Relaxed structures: amorphous SiO2/HfO2 with an oxide layer of 75% Mo and 25% Ra

Each slab has the added oxide between SiO2 below and HfO2 above. Learned potentials melted, quenched and relaxed it. DFT then relaxed only its middle, for up to 12 steps.

A slab (Hf24Mo6O116Ra2Si24), relaxed in r2SCAN:
172
Lattice="10.5 0 0 0 10.5 0 0 0 31" pbc="T T F"
O 1.223 1.496 5.52
O 0.797 4.043 5.512
O 8.543 4.627 5.488
O 10.306 6.548 5.51
O 5.775 4.204 5.749
O 3.434 2.932 5.804
O 0.224 9.252 5.848
Si 10.056 5 5.993
Si 1.808 2.898 6.128
Si 1.114 0.074 6.301
Si 7.151 4.893 6.312
O 6.842 6.506 6.345
O 2.092 7.518 6.341
Si 0.482 7.724 6.393
O 2.669 10.062 6.354
Si 4.738 3.371 6.707
O 4.549 8.046 6.65
Si 3.081 8.616 6.988
Si 5.918 7.465 7.282
O 5.706 2.26 7.477
O 10.038 4.964 7.624
O 0.391 0.531 7.669
O 1.788 3.089 7.766
O 7.397 4.171 7.759
O 6.677 8.809 7.763
O 8.363 1.619 7.854
O 4.088 4.281 7.903
O 0.072 7.45 7.968
Si 7.131 2.637 8.244
Si 9.507 0.617 8.476
Si 2.647 4.184 8.638
O 1.87 5.605 8.628
Si 0.286 5.98 8.649
O 5.611 6.534 8.574
O 2.691 8.867 8.554
O 8.942 9.605 8.581
Si 7.537 9.067 9.109
O 6.995 2.751 9.866
O 6.888 10.315 9.924
O 9.897 1.004 9.994
Si 3.393 8.997 10.043
O 10.192 6.354 10.091
Si 5.806 6.994 10.069
O 7.264 7.771 10.071
O 2.613 3.539 10.151
O 4.292 10.332 10.346
O 4.444 7.803 10.387
O 0.116 4.058 10.882
O 5.809 5.673 10.955
Si 5.758 10.386 11.094
O 2.258 8.902 11.2
Si 1.518 3.385 11.348
Si 9.922 5.436 11.377
Si 7.066 2.489 11.474
Si 9.954 1.287 11.567
O 8.368 5.322 11.592
O 6.002 1.311 11.826
O 0.971 1.917 11.802
O 8.597 2.125 11.898
Si 6.86 5.321 12.122
O 6.038 9.183 12.14
O 6.594 3.746 12.421
O 9.88 0.01 12.604
O 2.118 4.207 12.624
O 0.126 5.948 12.738
Si 2.507 8.45 12.749
O 2.553 6.828 12.819
O 6.692 6.574 13.14
Si 1.617 5.606 13.291
O 3.867 9.035 13.395
O 1.281 8.999 13.646
Mo 5.597 8.06 13.689
O 10.105 3.286 13.937
Si 0.085 10.011 13.976
O 0.715 0.861 14.711
O 4.663 6.987 14.677
O 1.575 5.47 14.908
O 6.422 8.929 14.917
O 9.751 9.381 15.198
Mo 10.498 2.48 15.369
O 8.058 6.325 15.505
O 1.547 2.935 16.015
O 3.914 4.008 15.987
Ra 3.471 0.83 16.278
O 9.136 1.634 16.425
O 9.772 4.174 16.367
Mo 2.606 5.011 16.438
O 6.336 1.568 16.733
Mo 9.174 5.804 16.675
O 3.236 6.537 16.904
O 10.382 7.136 16.924
Ra 5.804 7.386 17.142
Hf 10.076 9.139 17.149
Mo 7.737 1.507 17.674
O 1.211 9.967 17.702
O 4.864 9.859 17.874
O 8.39 10.091 17.86
O 1.82 4.491 18.006
O 5.072 4.557 18.202
O 8.18 5.726 18.155
O 7.905 3.095 18.411
O 10.048 8.605 19.403
O 7.008 0.943 19.495
O 3.009 0.744 19.616
O 10.287 3.421 19.69
O 6.241 6.213 19.713
O 3.096 8.679 19.672
O 10.123 0.636 19.789
Mo 4.876 4.892 19.845
O 10.301 5.861 19.769
O 3.264 5.977 19.752
O 6.611 8.867 19.798
Hf 1.371 9.858 19.803
Hf 4.723 9.881 19.753
Hf 8.658 4.604 19.905
Hf 1.506 4.591 20.046
Hf 8.424 9.818 20.011
O 3.461 3.565 20.276
O 6.03 3.63 20.581
Hf 10.186 2.008 21.22
Hf 10.149 7.25 21.203
Hf 3.029 1.887 21.262
Hf 6.788 1.935 21.279
O 8.445 3.109 21.345
Hf 3.131 7.341 21.269
Hf 6.553 7.408 21.297
O 1.294 8.424 21.349
O 4.934 0.912 21.52
O 1.387 3.11 21.506
O 8.45 8.371 21.465
O 4.825 8.493 21.507
O 8.37 5.829 21.574
O 1.414 0.58 21.665
O 8.359 0.57 21.714
O 1.459 5.887 21.709
O 4.854 5.91 21.758
O 3.146 1.763 23.357
O 6.651 1.763 23.357
O 10.139 1.766 23.362
O 3.155 7.018 23.363
O 6.65 7.016 23.366
O 10.149 7.018 23.371
O 3.15 4.489 23.548
O 6.649 4.488 23.557
O 10.146 4.492 23.56
O 3.146 9.737 23.556
O 6.649 9.735 23.558
O 10.145 9.738 23.563
Hf 1.395 0.355 23.846
Hf 4.898 0.351 23.84
Hf 8.395 0.355 23.846
Hf 1.4 5.608 23.847
Hf 4.9 5.607 23.845
Hf 8.397 5.608 23.853
Hf 3.148 3.02 24.939
Hf 6.646 3.015 24.943
Hf 10.145 3.02 24.947
Hf 3.148 8.269 24.95
Hf 6.647 8.268 24.953
Hf 10.147 8.271 24.956
O 1.395 1.728 25.314
O 4.898 1.724 25.309
O 8.393 1.725 25.32
O 1.406 6.976 25.321
O 4.898 6.973 25.322
O 8.396 6.975 25.328
O 1.401 4.168 25.369
O 4.894 4.165 25.369
O 8.395 4.167 25.377
O 1.397 9.419 25.377
O 4.897 9.417 25.373
O 8.395 9.419 25.381

A slab (Hf24Mo6O116Ra2Si24), relaxed in r2SCAN:
172
Lattice="10.5 0 0 0 10.5 0 0 0 31" pbc="T T F"
O 5.078 5.465 5.508
O 4.267 8.167 5.455
O 4.216 2.88 5.583
O 3.462 0.288 5.697
O 9.48 2.924 5.895
O 6.843 3.628 5.947
O 1.594 2.156 5.977
Si 5.203 6.975 6.134
O 1.657 8.867 6.093
Si 5.261 3.991 6.208
O 6.788 7.422 6.236
Si 3.259 9.254 6.205
O 10.28 0.239 6.33
Si 3.172 1.799 6.254
O 8.656 5.58 6.417
Si 0.085 1.847 6.526
Si 8.335 3.964 6.521
O 9.494 8.159 6.466
Si 0.212 9.227 6.817
Si 8.275 7.118 6.898
O 4.516 6.729 7.573
O 4.916 3.97 7.82
O 3.715 9.208 7.775
O 3.427 1.845 7.865
O 0.013 2.103 8.127
O 8.313 3.641 8.102
O 0.502 9.185 8.435
O 8.092 7.309 8.518
Si 3.869 7.798 8.573
Si 4.4 2.756 8.793
Si 9.313 2.744 8.996
O 2.362 7.375 9.001
O 5.733 1.923 9.188
O 8.332 1.593 9.528
Si 1.025 8.124 9.54
O 3.669 3.442 10.011
Si 8.598 7.111 10.036
O 10.245 7.178 9.958
O 4.68 7.812 9.979
Si 6.933 1.865 10.296
O 9.9 3.531 10.275
O 8.193 5.724 10.784
O 7.816 8.342 10.777
O 1.433 8.958 10.878
O 6.987 3.304 11.112
O 6.944 0.471 11.189
O 3.256 5.882 11.184
O 9.601 10.118 11.205
Si 3.212 4.256 11.322
O 5.746 5.732 11.255
Si 4.571 6.833 11.277
O 1.664 3.905 11.455
Si 8.031 9.782 11.482
Si 7.054 4.877 11.627
Si 0.129 3.669 11.697
Si 0.331 9.383 11.979
O 4.1 3.748 12.547
O 10.101 5.015 12.499
O 4.561 7.75 12.608
O 10.405 2.378 12.659
O 10.352 7.975 12.699
O 8.013 9.488 13.077
O 0.877 10.376 13.096
O 2.438 1.93 13.286
O 7.237 4.906 13.258
Si 0.942 1.436 13.528
Mo 0.037 6.397 13.666
O 1.598 5.979 14.104
Si 4.937 7.939 14.176
Mo 3.791 2.913 14.282
O 7.445 1.303 14.374
O 5.843 9.276 14.376
O 5.78 6.648 14.644
Si 6.415 5.142 14.692
Mo 7.451 10.164 14.713
O 5.236 4.046 14.782
O 4.482 1.504 14.993
O 9.413 5.994 14.973
O 0.458 1.488 15.079
O 3.634 8.235 15.074
O 2.633 3.449 15.443
O 0.25 7.94 15.4
O 8.995 9.74 15.57
O 7.228 5.018 16.095
Ra 9.97 3.741 16.444
O 2.058 9.848 16.531
Hf 0.239 0.212 16.61
Si 3.149 8.633 16.583
O 6.625 10.376 16.58
Mo 9.655 7.648 16.735
O 7.869 7.516 16.767
O 2.505 7.217 17.13
O 8.842 1.283 17.161
O 4.81 5.603 17.327
Ra 3.571 1.912 17.635
O 1.954 4.754 17.606
O 4.346 9.012 17.592
O 10.144 6.266 17.741
Mo 7.238 0.873 17.91
O 6.405 2.366 17.852
Hf 6.765 6.067 17.875
O 10.073 9.057 17.875
O 0.703 1.438 18.047
Mo 3.228 5.771 18.149
O 7.544 4.878 19.203
O 9.889 3.762 19.27
O 6.023 7.377 19.28
O 6.214 10.48 19.25
O 3.672 4.398 19.428
O 8.59 0.415 19.522
O 3.347 7.177 19.522
O 3.49 0.166 19.573
Hf 4.679 8.997 19.606
O 8.579 7.368 19.672
Hf 10.2 1.91 19.876
Hf 9.939 5.691 19.903
Hf 9.771 9.072 19.991
O 0.544 7.596 20.333
O 1.458 2.358 20.641
O 0.587 10.466 20.562
O 1.242 5.27 20.755
O 6.408 2.226 21.006
Hf 2.751 3.881 21.143
Hf 7.314 4.013 21.138
Hf 7.113 7.347 21.134
Hf 7.223 0.447 21.168
Hf 2.449 0.517 21.157
Hf 2.29 7.124 21.226
O 6.053 9.101 21.299
O 6.253 5.586 21.506
O 3.279 8.996 21.509
O 8.937 2.063 21.554
O 8.9 5.474 21.59
O 8.661 9.149 21.636
O 3.656 2.11 21.707
O 3.547 5.648 21.764
O 2.373 0.35 23.291
O 7.623 0.347 23.291
O 2.373 3.848 23.293
O 7.62 3.849 23.293
O 2.373 7.349 23.29
O 7.623 7.345 23.29
O 4.9 0.349 23.492
O 10.153 0.346 23.491
O 10.15 3.843 23.492
O 4.901 3.852 23.491
O 4.902 7.349 23.489
O 10.151 7.346 23.488
Hf 3.79 2.1 23.775
Hf 9.04 2.095 23.777
Hf 3.789 5.601 23.776
Hf 9.04 5.595 23.775
Hf 3.79 9.098 23.776
Hf 9.041 9.097 23.775
Hf 1.129 0.344 24.878
Hf 6.375 0.347 24.878
Hf 1.126 3.844 24.878
Hf 6.375 3.849 24.879
Hf 1.125 7.345 24.877
Hf 6.378 7.347 24.877
O 2.424 2.096 25.249
O 7.671 2.096 25.247
O 2.424 5.599 25.249
O 2.424 9.097 25.249
O 7.673 9.1 25.247
O 5.23 2.101 25.304
O 10.483 2.094 25.303
O 5.233 5.601 25.303
O 7.674 5.6 25.25
O 10.483 5.595 25.3
O 5.232 9.097 25.302
O 10.483 9.095 25.302

A slab (Hf24Mo6O116Ra2Si24), relaxed in r2SCAN:
172
Lattice="10.5 0 0 0 10.5 0 0 0 31" pbc="T T F"
O 6.141 0.869 5.407
O 4.824 8.987 5.528
O 6.362 3.542 5.634
O 5.346 5.989 5.586
O 8.602 1.873 5.694
O 3.577 0.885 6.028
Si 7.016 2.098 6.034
Si 4.957 0.007 6.136
O 0.947 1.643 6.168
O 10.083 3.88 6.157
O 9.335 6.486 6.218
Si 5.143 7.518 6.195
O 1.465 5.712 6.262
Si 9.977 2.309 6.503
Si 5.979 4.816 6.564
Si 10.425 5.354 6.714
O 6.708 7.78 6.676
Si 2.174 0.802 6.848
O 1.809 9.721 6.82
Si 7.979 6.825 7.094
O 3.753 7.246 7.059
O 7.331 5.355 7.283
Si 2.366 6.455 7.413
O 6.782 2.084 7.647
O 5.356 10.391 7.733
O 5.014 4.557 7.844
O 9.706 1.882 8.05
O 1.222 7.476 7.958
Si 1.21 9.049 8.168
O 10.347 5.186 8.329
O 2.41 1.189 8.444
O 8.545 7.534 8.414
O 10.334 9.829 8.443
Si 6.513 0.741 8.504
O 2.702 5.34 8.54
O 7.905 10.429 8.523
Si 9.359 0.531 8.884
Si 4.13 4.897 9.161
O 2.026 9.384 9.542
Si 2.991 0.172 9.694
Si 9.699 5.293 9.815
O 3.958 3.432 9.852
Si 7.948 7.5 9.935
O 4.387 9.826 9.949
O 6.26 1.247 10.029
O 6.414 8.032 9.979
O 8.217 5.916 10.168
O 4.549 5.922 10.323
O 9.69 0.851 10.405
O 0.288 6.268 10.534
O 9.601 3.878 10.596
O 1.522 3.329 10.816
O 2.973 1.188 10.944
Si 5.354 8.916 10.868
Si 3.022 2.815 11.019
O 8.761 8.337 11.079
Si 6.46 0.956 11.626
Si 0.214 3.544 11.723
Si 4.047 6.434 11.794
O 6.225 9.869 11.841
O 4.51 7.976 11.859
Si 9.47 0.977 11.986
O 6.714 4.093 12.007
Si 0.86 6.27 12.036
O 2.453 6.423 12.005
O 7.92 1.295 12.197
O 3.525 3.412 12.428
O 5.445 1.782 12.549
Si 9.447 8.54 12.536
O 10.338 2.213 12.559
O 0.439 4.836 12.697
O 9.914 10.083 12.687
O 0.183 7.535 12.797
Mo 5.386 3.647 12.946
O 4.746 5.624 12.994
O 8.392 8.265 13.78
O 5.747 3.788 14.632
O 7.626 0.229 14.908
Mo 7.633 9.093 15.274
Ra 4.91 6.125 15.598
O 3.262 8.641 15.58
O 5.977 8.711 15.6
O 10.241 5.31 15.662
O 7.69 6.422 15.93
O 7.968 3.737 16.535
O 3.618 3.136 16.708
Mo 8.896 5.365 16.664
O 0.667 8.598 16.664
Mo 2.414 8.753 17.044
O 8.341 9.124 16.994
O 6.274 2.232 17.7
O 2.818 7.247 17.884
O 9.001 1.489 18.031
O 9.324 6.651 18.014
O 3.047 10.186 18.014
Mo 7.831 2.827 18.198
Hf 9.821 8.599 18.238
Mo 3.703 3.722 18.285
O 5.064 4.928 18.279
O 2.269 4.767 18.377
Ra 5.898 10.283 18.446
O 9.272 4.295 18.495
O 0.444 10.164 18.771
O 3.71 2.221 19.46
O 7.04 3.904 19.639
O 0.453 7.276 19.702
Hf 2.196 0.34 19.914
O 0.716 2.001 19.917
Hf 2.478 6.308 19.861
Hf 9.608 0.709 20.041
O 7.729 1.572 20.005
Hf 9.55 5.68 19.972
O 4.404 7.11 19.959
O 8.763 9.242 19.986
O 7.588 6.55 20.114
O 2.419 8.708 20.236
Hf 5.741 5.549 20.324
O 3.753 4.66 20.55
O 0.956 4.981 20.649
O 6.076 9.26 20.854
O 3.791 0.047 21.052
O 0.631 10.254 21.286
O 9.162 4.255 21.379
Hf 7.562 8.097 21.412
Hf 4.227 8.59 21.41
Hf 4.235 2.852 21.496
Hf 7.521 2.963 21.476
Hf 0.534 3.207 21.505
Hf 0.751 8.316 21.5
O 5.891 4.249 21.811
O 9.418 1.789 21.928
O 9.479 7.233 21.906
O 5.867 1.764 21.997
O 2.358 2.223 21.968
O 5.881 7.009 22.006
O 2.39 7.077 21.961
O 0.647 3.044 23.619
O 4.141 3.047 23.617
O 7.649 3.044 23.616
O 0.646 8.293 23.614
O 4.141 8.296 23.614
O 7.649 8.294 23.612
O 0.65 0.517 23.809
O 4.149 0.521 23.808
O 7.65 0.519 23.81
O 0.651 5.766 23.81
O 4.148 5.77 23.809
O 7.651 5.768 23.804
Hf 2.398 1.638 24.102
Hf 5.9 1.636 24.1
Hf 9.401 1.635 24.102
Hf 2.399 6.887 24.1
Hf 5.901 6.886 24.095
Hf 9.401 6.885 24.097
Hf 0.65 4.301 25.203
Hf 4.149 4.303 25.2
Hf 7.651 4.302 25.197
Hf 0.649 9.549 25.199
Hf 7.65 9.548 25.197
Hf 4.148 9.553 25.198
O 2.4 0.202 25.628
O 5.899 0.2 25.627
O 9.4 0.199 25.628
O 2.398 3.011 25.574
O 5.898 3.011 25.568
O 9.4 3.008 25.572
O 2.402 5.453 25.63
O 5.902 5.452 25.624
O 9.398 5.451 25.626
O 2.397 8.26 25.57
O 5.899 8.26 25.563
O 9.399 8.257 25.566

A slab (Hf24Mo6O116Ra2Si24), relaxed in r2SCAN:
172
Lattice="10.5 0 0 0 10.5 0 0 0 31" pbc="T T F"
O 1.266 4.502 5.464
O 9.204 5.132 5.641
O 0.423 7.21 5.573
O 2.024 1.841 5.79
O 6.231 4.824 5.829
O 7.524 7.031 5.898
O 1.295 9.807 5.857
Si 0.225 5.643 6.029
O 9.134 9.117 6.012
O 6.347 9.361 5.979
O 3.734 3.728 6.173
Si 7.704 5.474 6.236
Si 2.143 3.384 6.293
Si 0.193 8.676 6.297
O 3.873 10.435 6.381
Si 2.305 0.413 6.523
Si 7.675 8.526 6.459
Si 4.957 4.532 6.857
Si 5.14 9.681 7.054
O 4.251 5.845 7.496
O 0.579 5.734 7.622
O 1.551 3.405 7.835
O 7.866 5.01 7.784
O 4.654 8.32 7.793
O 0.396 8.59 7.889
O 2.048 0.667 8.107
O 5.615 3.677 8.074
O 7.579 8.41 8.085
O 5.914 10.472 8.256
O 7.849 2.363 8.523
Si 7.139 3.821 8.603
Si 4.088 7.032 8.583
Si 1.022 4.642 8.747
O 2.556 7.418 8.934
Si 7.001 9.549 9.079
Si 1.189 8.236 9.237
O 8.222 0.001 9.566
Si 2.046 0.588 9.734
O 2.293 4.922 9.74
O 10.263 4.632 9.766
Si 7.82 1.531 9.905
O 4.889 6.606 9.889
O 1.721 9.526 10.063
O 3.491 1.213 10.221
O 7.138 4.249 10.174
O 0.173 7.286 10.152
O 6.265 1.522 10.357
O 6.346 8.861 10.363
O 0.815 1.339 10.499
Si 10.257 5.867 10.872
O 8.875 2.155 10.961
Si 4.847 1.341 11.121
Si 2.338 4.872 11.372
Si 4.862 6.518 11.5
Si 7.421 4.896 11.629
O 8.827 5.724 11.612
Si 10.191 1.519 11.675
O 2.486 3.341 11.819
O 0.953 5.523 11.925
Si 5.787 9.13 11.855
O 4.92 10.458 11.923
O 3.602 5.653 11.96
O 6.275 5.957 11.968
O 4.757 7.955 12.21
O 4.989 2.503 12.254
O 9.589 0.204 12.435
O 0.331 2.464 12.841
O 7.248 3.812 12.842
O 7.099 9.229 12.806
O 2.512 0.991 13.109
Si 1.951 2.532 13.104
Si 6.24 2.621 13.306
O 7.185 1.317 13.435
Mo 8.305 10.236 13.781
O 1.613 9.018 14.02
O 9.293 8.746 14.216
O 4.361 9.686 14.423
O 2.427 3.26 14.466
Mo 2.72 10.21 14.499
O 5.4 2.855 14.739
O 7.126 7.34 14.927
O 9.63 0.973 15.022
O 9.531 6.144 15.378
O 7.593 10.121 15.42
O 2.65 1.163 15.743
O 2.434 6.467 15.673
Mo 8.629 7.576 15.675
Mo 3.896 2.614 15.839
O 2.626 9.153 16.423
Ra 0.658 4.341 16.484
Mo 9.489 0.517 16.728
O 3.466 4.023 16.671
O 9.659 9.249 16.767
Ra 5.616 9.408 16.903
Mo 2.497 7.494 17.033
O 4.557 1.72 17.265
O 0.385 1.437 17.396
O 7.963 7.31 17.413
O 8.007 1.23 17.481
O 4.221 7.135 17.616
O 0.824 6.97 17.653
O 2.475 2.857 19.149
O 9.597 5.456 19.215
O 2.501 8.085 19.229
O 9.614 0.225 19.311
O 5.903 0.252 19.266
O 2.573 0.36 19.306
O 6.113 2.749 19.294
O 9.503 2.758 19.288
O 5.979 5.502 19.285
Hf 7.781 6.603 19.291
O 2.518 5.622 19.431
Hf 0.814 1.617 19.534
Hf 4.257 1.688 19.453
Hf 7.79 1.585 19.56
Hf 4.313 6.81 19.689
Hf 0.708 6.865 19.724
O 6.316 8.01 19.689
O 9.201 7.888 19.96
Hf 6.059 4.15 20.811
Hf 2.517 4.168 20.805
Hf 9.519 4.151 20.814
Hf 2.549 9.491 20.778
Hf 5.882 9.573 20.867
Hf 9.67 9.556 20.888
O 0.789 3.046 21.034
O 4.26 3.056 20.966
O 7.801 2.973 21.124
O 4.231 8.329 21.056
O 0.856 8.366 21.096
O 7.766 0.092 21.209
O 7.79 5.567 21.218
O 0.816 0.377 21.271
O 4.276 0.377 21.271
O 4.32 5.548 21.315
O 0.728 5.561 21.309
O 2.535 4.419 22.961
O 6.039 4.411 22.964
O 9.535 4.415 22.961
O 2.53 9.665 22.961
O 6.037 9.662 22.966
O 9.527 9.665 22.964
O 2.533 6.942 23.147
O 2.536 1.69 23.163
O 6.036 1.686 23.169
O 9.534 1.69 23.165
O 6.032 6.936 23.154
O 9.531 6.939 23.151
Hf 0.782 5.824 23.439
Hf 4.281 5.822 23.445
Hf 7.783 5.82 23.445
Hf 0.782 0.575 23.45
Hf 4.283 0.575 23.457
Hf 7.784 0.573 23.458
Hf 2.536 3.161 24.547
Hf 9.537 3.161 24.549
Hf 2.532 8.406 24.54
Hf 6.034 8.403 24.545
Hf 9.532 8.404 24.543
Hf 6.037 3.158 24.551
O 4.283 4.449 24.916
O 7.787 4.448 24.919
O 0.784 4.45 24.912
O 0.778 9.695 24.915
O 4.278 9.693 24.919
O 7.781 9.692 24.924
O 0.787 2.009 24.978
O 4.285 2.009 24.983
O 7.787 2.007 24.986
O 0.783 7.254 24.967
O 4.28 7.254 24.971
O 7.782 7.252 24.971

A slab (Hf24Mo6O116Ra2Si24), relaxed in r2SCAN:
172
Lattice="10.5 0 0 0 10.5 0 0 0 31" pbc="T T F"
O 4.432 2.27 5.265
O 1.666 3.479 5.382
O 6.175 0.134 5.55
O 9.395 3.806 5.609
O 7.003 2.709 5.683
O 8.606 9.774 5.934
Si 5.783 1.675 5.992
Si 3.135 2.977 5.998
O 7.207 5.324 6.225
O 6.801 7.912 6.207
Si 0.353 3.848 6.333
Si 7.929 3.869 6.336
O 0.163 8.031 6.257
Si 7.053 9.508 6.377
O 0.58 0.2 6.49
O 3.737 4.37 6.563
O 2.503 6.864 6.71
Si 10.016 9.482 6.673
O 2.725 1.775 7.003
O 0.433 5.36 6.95
Si 6.63 6.561 7.112
Si 0.928 6.899 7.163
Si 3.577 5.791 7.309
O 5.041 6.431 7.401
Si 1.262 1.297 7.493
O 0.365 2.667 7.48
O 5.627 1.62 7.627
O 8.175 3.65 7.922
O 6.676 9.743 7.949
O 9.646 9.429 8.242
O 7.392 6.573 8.557
Si 6.426 0.661 8.684
O 2.892 5.455 8.74
O 0.65 7.372 8.718
O 1.536 0.612 8.922
O 7.923 1.244 8.947
Si 8.259 2.827 9.315
Si 10.215 8.491 9.428
O 5.509 0.474 10.003
O 9.731 3.141 9.969
O 4.789 4.174 10.037
Si 3.305 4.787 10.139
Si 8.011 6.589 10.072
O 8.973 7.861 10.201
O 7.138 3.255 10.426
O 3.09 9.875 10.416
Si 1.611 10.486 10.372
O 0.542 9.304 10.537
O 2.333 3.546 10.621
O 8.822 5.295 10.616
Si 10.116 4.381 11.01
Si 4.567 10.08 10.981
O 5.227 8.632 11.059
Si 5.787 3.65 11.216
O 3.225 6.064 11.169
O 6.88 6.763 11.189
O 0.661 5.645 11.271
O 1.286 1.15 11.414
Si 1.666 2.656 11.847
O 5.254 2.33 11.977
Si 6.141 7.839 12.097
O 0.26 3.415 12.213
Si 1.941 6.035 12.204
O 5.718 4.717 12.409
O 4.341 0.122 12.507
Si 4.255 1.647 13.028
O 2.795 2.352 12.983
O 7.057 8.867 13
O 1.748 7.411 13.053
O 2.56 4.966 13.262
O 5.329 7.221 13.355
Hf 4.452 5.448 13.743
O 0.254 9.015 14.473
O 4.705 1.736 14.589
Mo 6.451 8.739 14.816
Mo 1.865 7.644 14.976
O 4.691 9.138 14.984
O 3.344 6.696 15.111
O 7.875 9.988 15.109
O 5.081 4.307 15.198
O 6.944 7.282 15.491
Mo 9.688 9.889 15.575
O 0.74 6.66 15.716
O 10.429 0.921 15.813
Si 4.742 2.852 15.761
O 8.576 3.153 16.224
O 2.442 8.968 16.212
O 3.248 3.022 16.486
O 5.831 2.408 16.882
O 6.067 9.357 16.89
Mo 4.243 9.401 16.994
O 9.844 9.094 17.116
O 3.831 0.5 17.435
Mo 7.623 2.498 17.449
O 2.474 5.635 17.624
O 8.257 0.929 17.833
Mo 2.722 4.016 17.963
Ra 1.102 0.449 18.304
O 4.031 8.482 18.482
O 1.25 3.312 18.744
O 7.84 3.522 18.92
O 4.088 3.906 19.077
Ra 7.832 8.831 19.247
O 5.645 10.137 20.281
O 10.143 9.849 20.36
O 9.633 1.881 20.518
O 5.826 7.338 20.486
O 2.449 9.725 20.529
O 2.617 1.841 20.616
O 9.828 7.176 20.562
O 2.591 7.217 20.665
Hf 4.305 8.677 20.688
O 6.086 2.38 20.829
Hf 0.847 3.007 20.884
Hf 8.044 3.185 20.954
Hf 4.204 3.171 21.058
Hf 0.886 8.419 21.074
O 2.286 4.307 21.36
O 9.914 4.272 21.449
O 7.558 5.015 21.555
O 7.815 10.075 21.944
Hf 6.086 0.588 22.012
O 4.635 4.877 21.976
Hf 9.588 0.438 22.073
Hf 9.397 6.101 22.113
Hf 6.122 6.315 22.121
Hf 2.578 0.48 22.203
Hf 2.795 6.019 22.203
O 4.327 9.934 22.372
O 0.862 1.908 22.587
O 7.957 2.029 22.619
O 0.861 6.947 22.64
O 0.841 9.773 22.6
O 4.238 1.96 22.658
O 4.331 7.343 22.651
O 7.842 7.268 22.708
O 2.596 0.776 24.302
O 6.097 0.78 24.302
O 9.604 0.776 24.303
O 2.595 6.026 24.303
O 6.094 6.029 24.301
O 9.604 6.027 24.303
O 2.595 3.304 24.498
O 6.092 3.307 24.495
O 9.593 3.304 24.5
O 2.592 8.554 24.502
O 6.092 8.556 24.498
O 9.589 8.553 24.501
Hf 0.844 2.191 24.786
Hf 4.343 2.193 24.785
Hf 7.842 2.195 24.787
Hf 0.841 7.441 24.788
Hf 4.341 7.444 24.787
Hf 7.84 7.443 24.788
Hf 2.595 4.778 25.887
Hf 6.093 4.779 25.886
Hf 9.596 4.778 25.887
Hf 2.593 10.029 25.888
Hf 6.093 10.029 25.887
Hf 9.593 10.027 25.887
O 0.845 0.821 26.26
O 4.343 0.824 26.258
O 7.845 0.823 26.257
O 0.845 3.632 26.309
O 4.345 3.632 26.312
O 7.841 3.633 26.311
O 0.845 6.072 26.262
O 4.343 6.074 26.26
O 7.844 6.072 26.257
O 0.84 8.881 26.312
O 4.343 8.883 26.313
O 7.839 8.882 26.315
